Relaxed structures from a DFT study of Cu on Ru's site at the basal ⟨a⟩ edge dislocation in Ru (P63/mmc)

They can include metastable forms and reference structures, such as a clean host or a free molecule. Learned potentials proposed many of the starting structures, and made any amorphous part.

The defect in the dipole's cell (CuRu743), relaxed in PBEsol with the first 502 atoms held:
744
Lattice="41.8698 0 0 0.0729 25.5336 2.3305 0 0 9.3219" pbc="T T T"
Ru 9.901 5.577 0.554
Ru 4.471 1.298 0.74
Ru 15.733 1.311 0.733
Ru 7.262 1.406 0.698
Ru 10.095 1.443 0.69
Ru 12.938 1.419 0.696
Ru 4.173 5.471 0.749
Ru 16.022 5.474 0.738
Ru 7.103 5.578 0.681
Ru 13.245 5.621 0.669
Ru 37.989 0.869 0.803
Ru 21.319 1.009 0.784
Ru 40.768 1.008 0.784
Ru 1.676 1.15 0.764
Ru 18.534 1.159 0.763
Ru 29.698 4.915 0.788
Ru 32.416 4.92 0.789
Ru 26.981 4.971 0.786
Ru 35.134 4.976 0.785
Ru 24.264 5.072 0.781
Ru 37.849 5.077 0.781
Ru 21.541 5.201 0.775
Ru 40.57 5.202 0.775
Ru 1.43 5.335 0.768
Ru 18.815 5.339 0.767
Ru 8.628 3.496 1.405
Ru 11.547 3.532 1.365
Ru 0.19 3.17 1.537
Ru 20.036 3.173 1.536
Ru 2.963 3.311 1.514
Ru 17.249 3.324 1.504
Ru 5.788 3.47 1.456
Ru 14.428 3.473 1.461
Ru 31.063 7.032 1.546
Ru 25.691 7.139 1.548
Ru 28.376 7.061 1.546
Ru 33.751 7.065 1.547
Ru 36.436 7.144 1.549
Ru 38.963 11.541 1.546
Ru 28.304 2.821 1.577
Ru 31.051 2.791 1.58
Ru 33.801 2.825 1.576
Ru 25.554 2.906 1.566
Ru 36.548 2.911 1.566
Ru 22.799 3.031 1.552
Ru 39.3 3.033 1.553
Ru 23.013 7.254 1.551
Ru 39.115 7.257 1.551
Ru 20.35 7.39 1.56
Ru 41.782 7.389 1.557
Ru 2.553 7.53 1.575
Ru 17.712 7.539 1.58
Ru 5.15 7.698 1.622
Ru 15.136 7.723 1.636
Ru 20.576 11.691 1.563
Ru 41.578 11.687 1.561
Ru 2.316 11.837 1.58
Ru 17.971 11.848 1.583
Ru 4.92 11.984 1.602
Ru 15.368 11.998 1.605
Ru 7.533 12.089 1.621
Ru 10.146 12.115 1.636
Ru 12.755 12.094 1.623
Ru 41.43 16 1.55
Ru 2.19 16.139 1.56
Ru 18.112 16.15 1.561
Ru 4.835 16.262 1.568
Ru 7.493 16.35 1.574
Ru 15.468 16.273 1.569
Ru 10.153 16.38 1.577
Ru 12.812 16.356 1.575
Ru 7.663 7.888 1.708
Ru 12.62 7.874 1.74
Ru 10.159 7.818 1.769
Ru 11.422 5.6 2.842
Ru 8.68 5.588 2.918
Ru 8.665 1.425 3.028
Ru 11.523 1.447 3.008
Ru 14.332 1.374 3.049
Ru 5.598 5.536 3.048
Ru 36.601 0.806 3.144
Ru 22.711 0.936 3.125
Ru 39.378 0.937 3.123
Ru 0.287 1.079 3.105
Ru 19.927 1.083 3.104
Ru 3.072 1.224 3.084
Ru 17.135 1.235 3.081
Ru 5.876 1.366 3.051
Ru 28.34 4.937 3.118
Ru 31.057 4.91 3.119
Ru 33.775 4.941 3.117
Ru 25.622 5.018 3.114
Ru 36.492 5.023 3.114
Ru 22.904 5.135 3.109
Ru 39.209 5.138 3.109
Ru 0.062 5.268 3.103
Ru 20.179 5.269 3.102
Ru 2.804 5.402 3.094
Ru 17.424 5.408 3.087
Ru 14.637 5.551 3.055
Ru 36.386 9.271 3.089
Ru 23.11 9.389 3.096
Ru 39.031 9.393 3.096
Ru 20.483 9.535 3.108
Ru 41.662 9.532 3.106
Ru 2.405 9.682 3.123
Ru 17.877 9.694 3.126
Ru 41.514 13.845 3.095
Ru 2.259 13.991 3.11
Ru 18.035 14.002 3.112
Ru 4.883 14.128 3.126
Ru 15.413 14.139 3.127
Ru 7.516 14.218 3.138
Ru 12.781 14.225 3.141
Ru 10.149 14.255 3.145
Ru 41.309 18.143 3.099
Ru 2.106 18.274 3.105
Ru 18.208 18.285 3.106
Ru 4.784 18.389 3.108
Ru 15.529 18.399 3.109
Ru 7.47 18.469 3.11
Ru 10.157 18.503 3.111
Ru 12.845 18.476 3.11
Ru 41.029 22.362 3.119
Ru 1.918 22.499 3.104
Ru 18.419 22.509 3.104
Ru 4.67 22.621 3.091
Ru 15.664 22.633 3.09
Ru 7.418 22.709 3.08
Ru 10.166 22.745 3.076
Ru 12.916 22.717 3.08
Ru 4.992 9.849 3.151
Ru 15.295 9.866 3.158
Ru 7.577 9.971 3.202
Ru 10.145 9.992 3.228
Ru 12.716 9.982 3.209
Ru 10.095 3.496 3.707
Ru 12.965 3.523 3.729
Ru 4.374 3.387 3.818
Ru 15.847 3.402 3.819
Ru 7.219 3.535 3.766
Ru 6.004 24.78 3.836
Ru 14.339 24.794 3.835
Ru 8.776 24.852 3.818
Ru 11.563 24.857 3.816
Ru 32.426 2.8 3.909
Ru 26.929 2.857 3.902
Ru 35.174 2.863 3.902
Ru 24.178 2.965 3.89
Ru 37.924 2.969 3.89
Ru 21.42 3.101 3.875
Ru 40.679 3.101 3.876
Ru 1.574 3.241 3.858
Ru 18.645 3.248 3.851
Ru 29.719 7.038 3.877
Ru 32.407 7.041 3.877
Ru 27.032 7.095 3.877
Ru 35.094 7.098 3.878
Ru 24.351 7.192 3.88
Ru 37.776 7.198 3.88
Ru 21.679 7.32 3.885
Ru 40.451 7.322 3.884
Ru 1.236 7.458 3.894
Ru 19.028 7.463 3.896
Ru 3.858 7.61 3.922
Ru 16.419 7.627 3.931
Ru 40.271 11.614 3.884
Ru 1.012 11.762 3.901
Ru 19.273 11.769 3.903
Ru 3.618 11.914 3.922
Ru 16.671 11.926 3.925
Ru 6.225 12.043 3.942
Ru 14.065 12.057 3.946
Ru 0.873 16.07 3.886
Ru 3.511 16.205 3.895
Ru 16.792 16.215 3.895
Ru 6.163 16.311 3.901
Ru 14.141 16.321 3.902
Ru 8.823 16.374 3.906
Ru 11.482 16.376 3.906
Ru 0.649 20.329 3.881
Ru 3.369 20.455 3.876
Ru 16.955 20.466 3.876
Ru 6.086 20.557 3.871
Ru 8.803 20.618 3.868
Ru 11.521 20.618 3.868
Ru 14.239 20.567 3.871
Ru 39.541 24.381 3.892
Ru 0.451 24.524 3.873
Ru 19.899 24.53 3.872
Ru 3.228 24.663 3.855
Ru 17.116 24.674 3.852
Ru 6.408 7.809 3.983
Ru 13.884 7.835 4.021
Ru 8.841 12.116 3.961
Ru 11.449 12.112 3.962
Ru 8.9 7.882 4.086
Ru 11.399 7.853 4.086
Ru 10.269 5.571 5.209
Ru 13.051 5.58 5.301
Ru 21.319 1.009 5.445
Ru 40.768 1.008 5.445
Ru 1.677 1.151 5.426
Ru 18.533 1.158 5.423
Ru 4.471 1.296 5.399
Ru 15.732 1.314 5.398
Ru 7.263 1.408 5.362
Ru 10.099 1.441 5.35
Ru 12.938 1.415 5.354
Ru 29.699 4.918 5.45
Ru 32.417 4.917 5.449
Ru 26.981 4.971 5.446
Ru 35.133 4.976 5.447
Ru 24.264 5.072 5.442
Ru 37.85 5.078 5.442
Ru 21.542 5.2 5.436
Ru 40.57 5.203 5.437
Ru 1.424 5.335 5.429
Ru 18.805 5.34 5.428
Ru 4.2 5.466 5.408
Ru 16.055 5.485 5.403
Ru 6.974 5.611 5.356
Ru 37.711 9.328 5.423
Ru 21.794 9.461 5.431
Ru 40.349 9.462 5.431
Ru 1.101 9.605 5.444
Ru 19.177 9.613 5.447
Ru 40.21 13.77 5.416
Ru 0.951 13.918 5.433
Ru 19.341 13.926 5.434
Ru 3.57 14.062 5.449
Ru 0.77 18.21 5.434
Ru 3.444 18.335 5.437
Ru 16.87 18.346 5.438
Ru 6.126 18.435 5.439
Ru 14.188 18.442 5.44
Ru 8.813 18.493 5.441
Ru 11.502 18.498 5.441
Ru 0.54 22.431 5.442
Ru 19.799 22.439 5.442
Ru 3.295 22.563 5.428
Ru 17.041 22.574 5.428
Ru 6.044 22.671 5.416
Ru 8.793 22.734 5.408
Ru 11.54 22.739 5.406
Ru 14.29 22.681 5.415
Ru 37.99 0.869 5.463
Ru 3.703 9.761 5.466
Ru 16.585 9.782 5.469
Ru 6.28 9.925 5.505
Ru 14.003 9.938 5.516
Ru 16.725 14.076 5.45
Ru 6.198 14.183 5.463
Ru 8.833 14.246 5.474
Ru 14.098 14.19 5.466
Ru 11.465 14.251 5.474
Ru 39.644 22.291 5.46
Ru 8.864 9.995 5.552
Ru 11.425 9.997 5.553
Ru 8.654 3.524 6.037
Ru 5.778 3.46 6.131
Ru 11.563 3.492 6.06
Ru 14.411 3.491 6.104
Ru 10.173 24.868 6.145
Ru 28.303 2.821 6.237
Ru 31.052 2.791 6.241
Ru 33.8 2.825 6.238
Ru 25.555 2.905 6.227
Ru 36.549 2.911 6.227
Ru 22.8 3.03 6.213
Ru 39.301 3.033 6.214
Ru 0.189 3.17 6.199
Ru 20.034 3.174 6.195
Ru 2.968 3.313 6.171
Ru 17.253 3.323 6.17
Ru 31.063 7.032 6.207
Ru 25.691 7.139 6.209
Ru 28.375 7.061 6.207
Ru 33.75 7.065 6.208
Ru 36.436 7.144 6.209
Ru 23.013 7.254 6.212
Ru 39.115 7.258 6.212
Ru 20.35 7.39 6.219
Ru 41.782 7.389 6.219
Ru 2.556 7.528 6.234
Ru 17.717 7.541 6.242
Ru 38.963 11.541 6.207
Ru 20.576 11.691 6.224
Ru 41.578 11.687 6.222
Ru 2.316 11.837 6.241
Ru 17.971 11.849 6.244
Ru 41.43 15.999 6.211
Ru 2.19 16.139 6.221
Ru 18.112 16.15 6.222
Ru 4.835 16.262 6.229
Ru 7.493 16.349 6.235
Ru 15.468 16.273 6.23
Ru 10.152 16.38 6.238
Ru 12.812 16.356 6.235
Ru 41.158 20.264 6.215
Ru 2.01 20.394 6.209
Ru 18.316 20.404 6.209
Ru 4.727 20.509 6.204
Ru 15.597 20.52 6.204
Ru 7.445 20.594 6.2
Ru 10.162 20.626 6.198
Ru 12.879 20.6 6.2
Ru 21.291 24.456 6.213
Ru 40.931 24.453 6.213
Ru 1.84 24.595 6.194
Ru 18.507 24.604 6.193
Ru 4.617 24.726 6.174
Ru 15.727 24.736 6.174
Ru 7.388 24.823 6.159
Ru 12.949 24.831 6.153
Ru 5.148 7.696 6.282
Ru 15.139 7.734 6.302
Ru 4.92 11.984 6.263
Ru 15.369 11.998 6.266
Ru 7.533 12.088 6.28
Ru 10.145 12.115 6.297
Ru 12.755 12.094 6.286
Ru 10.139 7.82 6.431
Ru 7.669 7.877 6.381
Ru 12.633 7.89 6.387
Ru 8.727 5.606 7.514
Ru 11.46 5.591 7.553
Ru 3.073 1.223 7.745
Ru 17.135 1.237 7.741
Ru 5.872 1.363 7.715
Ru 8.673 1.441 7.674
Ru 11.529 1.432 7.689
Ru 14.325 1.382 7.705
Ru 5.578 5.539 7.727
Ru 14.614 5.551 7.693
Ru 7.418 22.709 7.742
Ru 10.167 22.744 7.737
Ru 12.915 22.716 7.74
Ru 36.601 0.808 7.803
Ru 22.712 0.935 7.785
Ru 39.378 0.937 7.785
Ru 0.286 1.079 7.766
Ru 19.926 1.083 7.765
Ru 28.34 4.937 7.779
Ru 31.057 4.91 7.78
Ru 33.775 4.941 7.779
Ru 25.622 5.018 7.775
Ru 36.492 5.023 7.775
Ru 22.904 5.135 7.77
Ru 39.209 5.138 7.77
Ru 0.06 5.268 7.764
Ru 20.178 5.269 7.763
Ru 2.807 5.401 7.752
Ru 17.427 5.41 7.752
Ru 36.386 9.271 7.75
Ru 23.109 9.389 7.757
Ru 39.031 9.393 7.757
Ru 20.483 9.535 7.768
Ru 41.662 9.532 7.768
Ru 2.405 9.682 7.783
Ru 17.878 9.694 7.788
Ru 4.992 9.846 7.812
Ru 15.296 9.871 7.82
Ru 41.515 13.844 7.756
Ru 2.259 13.991 7.771
Ru 18.035 14.002 7.772
Ru 4.883 14.127 7.786
Ru 15.413 14.14 7.789
Ru 7.516 14.219 7.8
Ru 12.781 14.225 7.801
Ru 10.149 14.255 7.806
Ru 41.309 18.143 7.761
Ru 2.105 18.275 7.767
Ru 18.207 18.285 7.767
Ru 4.785 18.389 7.769
Ru 15.53 18.399 7.77
Ru 7.469 18.47 7.771
Ru 10.158 18.503 7.772
Ru 12.845 18.476 7.771
Ru 41.028 22.362 7.781
Ru 1.919 22.499 7.765
Ru 18.419 22.508 7.765
Ru 4.671 22.622 7.751
Ru 15.664 22.633 7.752
Ru 7.572 9.978 7.861
Ru 10.147 9.992 7.889
Ru 12.711 9.979 7.872
Ru 7.233 3.523 8.403
Ru 10.09 3.501 8.373
Ru 12.978 3.547 8.415
Ru 21.419 3.101 8.536
Ru 40.678 3.101 8.538
Ru 1.576 3.241 8.517
Ru 18.647 3.249 8.515
Ru 4.365 3.387 8.488
Ru 15.836 3.402 8.469
Ru 29.719 7.039 8.538
Ru 32.407 7.04 8.538
Ru 27.032 7.094 8.539
Ru 35.094 7.1 8.539
Ru 24.351 7.193 8.541
Ru 37.776 7.197 8.541
Ru 21.679 7.32 8.545
Ru 40.451 7.322 8.545
Ru 40.271 11.614 8.545
Ru 0.873 16.071 8.547
Ru 0.649 20.33 8.542
Ru 3.37 20.455 8.537
Ru 16.956 20.466 8.537
Ru 6.086 20.557 8.532
Ru 8.803 20.615 8.529
Ru 11.521 20.622 8.529
Ru 14.238 20.566 8.532
Ru 0.45 24.524 8.534
Ru 19.899 24.531 8.533
Ru 3.229 24.663 8.515
Ru 17.116 24.675 8.513
Ru 6.003 24.781 8.498
Ru 8.778 24.85 8.479
Ru 14.338 24.793 8.495
Ru 11.565 24.858 8.479
Ru 32.425 2.8 8.572
Ru 26.929 2.857 8.563
Ru 35.175 2.863 8.563
Ru 24.178 2.964 8.551
Ru 37.923 2.969 8.551
Ru 1.237 7.458 8.554
Ru 19.03 7.463 8.559
Ru 3.858 7.607 8.583
Ru 16.42 7.631 8.595
Ru 1.012 11.762 8.562
Ru 19.273 11.769 8.564
Ru 3.618 11.912 8.583
Ru 16.671 11.928 8.587
Ru 6.224 12.047 8.604
Ru 8.841 12.112 8.62
Ru 11.449 12.118 8.625
Ru 14.064 12.053 8.607
Ru 3.511 16.204 8.556
Ru 16.792 16.216 8.557
Ru 6.163 16.312 8.562
Ru 14.141 16.32 8.564
Ru 8.823 16.373 8.567
Ru 11.483 16.377 8.567
Ru 39.541 24.382 8.554
Ru 6.411 7.811 8.66
Ru 13.888 7.837 8.66
Ru 8.905 7.877 8.739
Ru 11.405 7.865 8.753
Ru 37.71 9.328 10.084
Ru 21.794 9.461 10.093
Ru 40.349 9.461 10.092
Ru 1.102 9.605 10.105
Ru 19.177 9.613 10.107
Ru 3.701 9.763 10.126
Ru 16.581 9.779 10.133
Ru 40.21 13.77 10.077
Ru 0.951 13.918 10.094
Ru 19.341 13.926 10.095
Ru 3.57 14.063 10.11
Ru 16.725 14.075 10.112
Ru 6.198 14.181 10.124
Ru 8.833 14.248 10.134
Ru 11.465 14.249 10.136
Ru 14.098 14.192 10.126
Ru 0.77 18.21 10.094
Ru 3.444 18.335 10.098
Ru 16.87 18.346 10.099
Ru 6.126 18.434 10.101
Ru 14.188 18.444 10.101
Ru 8.813 18.495 10.102
Ru 11.502 18.497 10.102
Ru 39.642 22.291 10.123
Ru 0.54 22.431 10.102
Ru 19.8 22.439 10.104
Ru 3.295 22.563 10.089
Ru 17.041 22.575 10.089
Ru 6.044 22.671 10.077
Ru 8.793 22.735 10.068
Ru 11.541 22.739 10.069
Ru 14.289 22.68 10.076
Ru 6.283 9.923 10.167
Ru 14.004 9.938 10.177
Ru 8.863 10.001 10.21
Ru 11.424 9.991 10.218
Ru 4.617 24.724 10.837
Ru 15.725 24.739 10.833
Ru 7.392 24.823 10.816
Ru 12.953 24.833 10.817
Ru 10.167 24.869 10.807
Ru 41.159 20.264 10.876
Ru 2.01 20.394 10.87
Ru 18.316 20.404 10.87
Ru 4.728 20.509 10.865
Ru 15.597 20.52 10.865
Ru 7.445 20.593 10.861
Ru 10.162 20.626 10.859
Ru 12.88 20.6 10.861
Ru 21.292 24.456 10.874
Ru 40.932 24.453 10.874
Ru 1.84 24.595 10.855
Ru 18.506 24.604 10.854
Ru 26.88 0.746 0.82
Ru 29.653 0.675 0.836
Ru 32.439 0.682 0.835
Ru 35.214 0.751 0.818
Ru 24.102 0.865 0.803
Ru 31.065 15.508 1.44
Ru 28.438 11.304 1.521
Ru 31.073 11.272 1.516
Ru 33.708 11.311 1.521
Ru 25.808 11.398 1.532
Ru 36.339 11.406 1.533
Ru 23.187 11.539 1.547
Ru 28.524 15.526 1.464
Ru 33.644 15.554 1.462
Ru 25.94 15.678 1.505
Ru 36.223 15.691 1.507
Ru 23.355 15.852 1.534
Ru 38.813 15.851 1.535
Ru 20.743 16.005 1.551
Ru 31.076 17.687 2.904
Ru 33.545 17.658 2.932
Ru 28.465 13.429 3.041
Ru 31.079 13.404 3.029
Ru 33.69 13.447 3.04
Ru 28.591 17.625 2.967
Ru 26.093 17.816 3.027
Ru 36.067 17.838 3.043
Ru 25.491 0.803 3.141
Ru 28.409 9.177 3.084
Ru 31.068 9.151 3.082
Ru 33.729 9.184 3.084
Ru 25.752 9.265 3.089
Ru 25.854 13.544 3.055
Ru 36.3 13.551 3.057
Ru 23.253 13.694 3.077
Ru 38.904 13.696 3.077
Ru 20.648 13.849 3.096
Ru 23.512 18 3.083
Ru 38.66 18.004 3.084
Ru 20.876 18.149 3.1
Ru 23.961 22.218 3.143
Ru 38.25 22.22 3.146
Ru 21.183 22.366 3.121
Ru 28.271 0.704 3.161
Ru 31.045 0.665 3.168
Ru 33.829 0.709 3.156
Ru 26.795 22.05 3.205
Ru 29.645 22.023 3.237
Ru 35.441 22.072 3.18
Ru 32.559 22.002 3.272
Ru 29.756 11.287 3.848
Ru 32.39 11.284 3.848
Ru 29.8 15.527 3.775
Ru 32.358 15.535 3.773
Ru 27.219 15.596 3.818
Ru 34.939 15.612 3.819
Ru 29.679 2.797 3.911
Ru 27.122 11.346 3.858
Ru 35.024 11.35 3.857
Ru 24.496 11.465 3.871
Ru 37.652 11.472 3.87
Ru 21.881 11.615 3.885
Ru 24.641 15.762 3.857
Ru 37.516 15.773 3.854
Ru 22.049 15.928 3.875
Ru 40.118 15.927 3.874
Ru 19.429 16.079 3.887
Ru 25.154 20.056 3.909
Ru 37.019 20.068 3.908
Ru 22.413 20.2 3.889
Ru 39.795 20.197 3.889
Ru 19.678 20.338 3.882
Ru 33.952 24.122 3.949
Ru 25.483 24.227 3.915
Ru 36.746 24.237 3.917
Ru 22.684 24.382 3.893
Ru 34.248 19.921 3.953
Ru 28.145 19.953 3.992
Ru 28.281 24.116 3.957
Ru 31.112 24.086 3.961
Ru 30.931 19.956 4.081
Ru 32.307 17.644 5.229
Ru 29.832 17.672 5.243
Ru 27.363 17.702 5.298
Ru 34.801 17.73 5.343
Ru 27.08 9.217 5.418
Ru 29.738 9.16 5.413
Ru 32.398 9.16 5.414
Ru 35.058 9.222 5.417
Ru 24.429 9.325 5.423
Ru 29.772 13.424 5.364
Ru 32.38 13.417 5.363
Ru 27.159 13.481 5.381
Ru 34.996 13.49 5.379
Ru 24.554 13.616 5.399
Ru 37.603 13.619 5.398
Ru 21.951 13.772 5.418
Ru 24.818 17.919 5.396
Ru 37.357 17.924 5.394
Ru 22.2 18.077 5.424
Ru 39.983 18.074 5.424
Ru 19.544 18.218 5.434
Ru 26.879 0.745 5.479
Ru 29.655 0.678 5.497
Ru 32.441 0.681 5.496
Ru 35.213 0.753 5.481
Ru 24.102 0.865 5.464
Ru 34.002 22 5.543
Ru 25.366 22.139 5.492
Ru 36.845 22.147 5.497
Ru 22.572 22.292 5.464
Ru 28.249 22.008 5.577
Ru 31.121 22.031 5.597
Ru 28.509 15.55 6.125
Ru 31.076 15.536 6.105
Ru 33.642 15.561 6.123
Ru 28.439 11.311 6.181
Ru 31.073 11.279 6.175
Ru 33.707 11.316 6.182
Ru 25.808 11.401 6.194
Ru 36.339 11.406 6.194
Ru 23.187 11.54 6.208
Ru 25.935 15.677 6.172
Ru 36.226 15.686 6.168
Ru 23.351 15.848 6.197
Ru 38.815 15.851 6.195
Ru 20.742 16.005 6.212
Ru 26.569 19.982 6.25
Ru 23.794 20.132 6.229
Ru 38.415 20.129 6.223
Ru 21.04 20.269 6.216
Ru 24.082 24.306 6.234
Ru 38.146 24.309 6.233
Ru 35.621 20 6.266
Ru 29.695 24.084 6.303
Ru 32.549 24.104 6.284
Ru 26.886 24.161 6.263
Ru 35.341 24.169 6.264
Ru 32.563 19.944 6.374
Ru 29.803 19.929 6.468
Ru 31.068 17.725 7.535
Ru 33.553 17.642 7.63
Ru 28.62 17.668 7.587
Ru 28.408 9.179 7.745
Ru 31.068 9.152 7.743
Ru 33.727 9.185 7.746
Ru 28.468 13.442 7.703
Ru 31.074 13.415 7.689
Ru 33.688 13.447 7.703
Ru 25.858 13.548 7.722
Ru 36.301 13.549 7.717
Ru 23.255 13.694 7.739
Ru 38.905 13.696 7.738
Ru 26.101 17.827 7.708
Ru 36.065 17.838 7.698
Ru 23.519 18.003 7.747
Ru 38.664 18.001 7.744
Ru 28.265 0.704 7.819
Ru 31.05 0.665 7.829
Ru 33.824 0.71 7.822
Ru 25.493 0.8 7.805
Ru 25.753 9.267 7.751
Ru 20.648 13.85 7.757
Ru 20.876 18.148 7.761
Ru 26.783 22.064 7.845
Ru 23.965 22.218 7.81
Ru 38.255 22.221 7.802
Ru 21.182 22.366 7.781
Ru 29.668 21.998 7.942
Ru 32.588 22.027 7.905
Ru 35.433 22.066 7.856
Ru 32.35 15.531 8.44
Ru 29.756 11.284 8.505
Ru 32.388 11.295 8.507
Ru 27.123 11.355 8.516
Ru 35.024 11.352 8.518
Ru 24.496 11.467 8.532
Ru 37.652 11.47 8.531
Ru 21.881 11.615 8.547
Ru 29.801 15.536 8.458
Ru 27.23 15.613 8.481
Ru 34.936 15.611 8.477
Ru 24.651 15.768 8.515
Ru 37.517 15.771 8.517
Ru 22.052 15.929 8.537
Ru 40.118 15.927 8.535
Ru 19.43 16.079 8.548
Ru 39.789 20.196 8.549
Ru 19.678 20.337 8.543
Ru 29.678 2.797 8.57
Ru 27.955 19.914 8.624
Ru 34.124 19.957 8.624
Ru 25.19 20.068 8.573
Ru 37.046 20.061 8.567
Ru 22.404 20.199 8.552
Ru 28.278 24.118 8.614
Ru 31.121 24.088 8.624
Ru 33.952 24.123 8.617
Ru 25.483 24.231 8.579
Ru 36.747 24.235 8.576
Ru 22.683 24.381 8.553
Ru 31.323 19.962 8.742
Ru 32.289 17.643 9.914
Cu 29.838 17.704 9.876
Ru 29.772 13.411 10.023
Ru 32.381 13.412 10.028
Ru 27.158 13.479 10.043
Ru 34.997 13.487 10.039
Ru 27.39 17.723 10.007
Ru 34.781 17.724 9.971
Ru 24.842 17.919 10.046
Ru 27.079 9.216 10.077
Ru 29.738 9.167 10.073
Ru 32.399 9.159 10.074
Ru 35.058 9.221 10.078
Ru 24.429 9.323 10.084
Ru 24.555 13.615 10.059
Ru 37.603 13.622 10.059
Ru 21.952 13.773 10.079
Ru 37.358 17.926 10.059
Ru 22.198 18.077 10.084
Ru 39.981 18.074 10.087
Ru 19.545 18.218 10.096
Ru 36.85 22.146 10.15
Ru 22.569 22.292 10.122
Ru 28.228 21.989 10.208
Ru 33.982 22.004 10.233
Ru 25.378 22.14 10.163
Ru 31.116 22.02 10.259
Ru 26.602 19.994 10.939
Ru 35.643 19.987 10.908
Ru 23.788 20.127 10.885
Ru 38.409 20.132 10.886
Ru 21.042 20.269 10.877
Ru 29.686 24.1 10.943
Ru 26.892 24.157 10.929
Ru 35.344 24.168 10.923
Ru 24.081 24.304 10.895
Ru 38.144 24.309 10.895
Ru 32.538 24.085 10.961
Ru 29.694 19.93 11.062
Ru 32.466 19.917 11.12
